Relaxed point defects in AuHf9Pd4 (P4/mmm)

Each is one defect in a periodic cell, named by the atoms that it adds and removes. Nearby atoms may have rearranged, and its site needn't be the most stable one. Unless it was free, the lattice is the bulk crystal's, which may come from another functional.

One interstitial O atom (Au2Hf18OPd8), relaxed in r2SCAN with the lattice free:
29
Lattice="-3.2823 -3.2811 0 0 3.281 -25.6068 0 -0.0001 -51.2136" pbc="T T T"
Hf -1.641 1.636 -75.037
Hf -3.28 -0.002 -73.03
Pd -1.623 1.637 -71.376
Hf -3.28 -0.064 -69.576
Hf -1.569 1.637 -67.361
Hf -1.63 1.637 -63.928
Pd -3.28 -0.003 -62.322
Hf -1.638 1.637 -60.523
Hf -3.28 -0.005 -58.536
Pd -1.641 1.637 -56.818
Hf -3.28 -0.004 -55.126
Hf -1.639 1.637 -53.125
Au -3.28 -0.001 -51.282
Hf -1.637 1.637 -49.43
Hf -3.28 -0.006 -47.423
O -3.28 -1.645 -42.841
Pd -3.28 -3.257 -39.864
Pd -3.28 -0.032 -39.864
Pd -3.28 -0.005 -36.715
Hf -1.64 1.637 -34.916
Hf -3.28 -0.003 -32.93
Pd -1.636 1.637 -31.212
Hf -3.28 -0.004 -29.52
Hf -1.639 1.637 -27.518
Au -3.28 -0.007 -25.675
Pd -1.654 -1.644 -20.162
Hf -3.28 -3.225 -18.362
Hf -1.709 -1.644 -16.147
Hf -1.647 -1.644 -12.714
